Relaxed point defects in NO2 (P21/c)

Each is one defect in a periodic cell, named by the atoms that it adds and removes. Nearby atoms may have rearranged, and its site needn't be the most stable one. Unless it was free, the lattice is the bulk crystal's, which may come from another functional.

O in place of one N atom (N23O49, charge +3, atomic moments summing to 1.6 μB), loosely relaxed in r2SCAN+rVV10:
72
Lattice="8.5877 0 5.4523 8.8848 0 -5.5211 -5.8242 9.1563 0.0229" pbc="T T T"
O 4.21 5.597 -4.793
O 6.085 7.801 -3.561
O 6.078 3.276 -3.506
O 2.848 7.791 -3.431
O 8.814 3.163 -3.256
N 0.588 6.834 -2.898
N 6.426 6.871 -2.889
N 6.442 2.364 -2.819
N 2.384 6.893 -2.782
N 8.26 2.288 -2.655
N 8.203 6.806 -2.677
O 11.786 1.438 -2.319
O 0.081 5.959 -2.259
O 5.864 5.983 -2.316
O 5.877 1.473 -2.236
O 2.823 6.041 -2.074
O 8.615 1.369 -1.973
O 8.559 5.887 -1.991
O 2.863 1.346 -1.933
O 4.539 8.211 -0.868
O 10.361 3.505 -0.781
O 4.486 3.609 -0.81
O -1.193 8.155 -0.82
O 10.195 7.96 -0.738
O 13.079 3.738 -0.508
O 1.654 3.796 -0.46
O 7.255 8.376 -0.534
O 7.301 3.733 -0.418
O 1.645 8.295 -0.443
O -3.956 8.401 -0.435
N 4.757 4.559 -0.154
N 10.025 8.927 -0.17
N 4.856 9.113 -0.151
N -0.818 4.493 -0.078
N 10.685 4.462 -0.137
N -0.97 9.081 -0.127
N 12.471 0.072 0.041
N 12.489 4.626 0.033
O 1.044 0.049 0.086
N 6.961 0.02 0.131
N 1.054 4.661 0.111
N 6.788 4.657 0.115
O 15.709 0.744 0.372
O 4.364 0.83 0.421
O 10.1 0.804 0.439
O 10.068 5.334 0.421
O -1.38 5.405 0.441
O 4.227 5.466 0.394
O 12.809 0.983 0.744
O 7.188 0.935 0.843
O 1.482 1.026 0.767
O 1.357 5.61 0.77
O 7.058 5.607 0.767
O 8.736 7.696 1.835
O 8.829 3.135 1.956
O 3.089 3.279 1.984
O 3.057 7.832 1.95
O 5.814 3.179 2.266
O 11.583 3.164 2.265
O -0.088 7.712 2.307
O 5.759 7.723 2.287
N 9.217 2.242 2.645
N 3.442 2.351 2.652
N 3.395 6.921 2.655
N 11.075 2.249 2.835
N 5.236 2.301 2.849
N 5.194 6.83 2.853
O 8.705 1.331 3.23
O 2.801 6.071 3.259
O 5.603 1.383 3.535
O 5.541 5.912 3.538
O 7.464 3.515 4.762

O in place of one N atom (N23O49, charge -1), loosely relaxed in r2SCAN+rVV10:
72
Lattice="8.5877 0 5.4523 8.8848 0 -5.5211 -5.8242 9.1563 0.0229" pbc="T T T"
O 4.335 5.486 -4.653
O 6.13 3.205 -3.568
O 8.847 3.025 -3.342
O 6.128 7.871 -3.345
O 2.985 7.764 -3.239
N 6.485 2.275 -2.9
N 8.265 2.158 -2.753
N 0.658 6.903 -2.801
N 6.5 6.894 -2.765
N 8.29 6.785 -2.708
N 2.452 6.863 -2.663
O 5.905 1.417 -2.293
O 11.682 1.499 -2.28
O 0.119 5.98 -2.248
O 5.948 5.977 -2.217
O 8.602 1.247 -2.053
O 2.78 1.353 -2.1
O 8.669 5.841 -2.073
O 2.833 5.93 -2.009
O 4.535 3.673 -0.771
O 10.403 3.715 -0.849
O -1.237 8.177 -0.765
O 10.05 8.237 -0.83
O 4.508 8.201 -0.748
O 1.432 3.659 -0.51
O 7.251 3.696 -0.515
O 13.108 3.727 -0.527
O 7.219 8.235 -0.394
O 1.474 8.252 -0.404
O 1.118 0.108 -0.252
O -4.227 8.026 -0.333
N -0.895 4.52 -0.122
N 4.922 4.581 -0.092
N 10.779 4.613 -0.146
N -0.884 9.116 -0.113
N 4.879 9.15 -0.115
N 10.595 9.092 -0.147
N 6.729 0.019 0.09
N 12.495 0.01 0.1
N 0.889 4.55 0.08
N 6.713 4.594 0.073
N 12.555 4.608 0.076
O 4.385 0.88 0.394
O 10.141 0.924 0.374
O 15.848 0.878 0.375
O 10.226 5.508 0.429
O -1.439 5.401 0.486
O 4.385 5.481 0.492
O 7.093 0.97 0.722
O 12.857 0.953 0.742
O 1.499 0.775 0.808
O 1.271 5.444 0.782
O 7.102 5.501 0.752
O 8.877 3.353 1.88
O 3.016 3.296 1.972
O 8.844 7.84 2.023
O 3.053 7.941 2.118
O 5.723 3.14 2.223
O 11.568 3.221 2.195
O -0.043 7.661 2.207
O 5.738 7.787 2.311
N 9.21 2.395 2.524
N 3.366 2.365 2.64
N 10.999 2.302 2.725
N 5.151 2.244 2.786
N 3.414 7.003 2.774
N 5.174 6.913 2.914
O 8.631 1.497 3.056
O 2.848 6.084 3.3
O 5.508 1.297 3.426
O 5.549 5.951 3.527
O 7.314 3.634 4.62
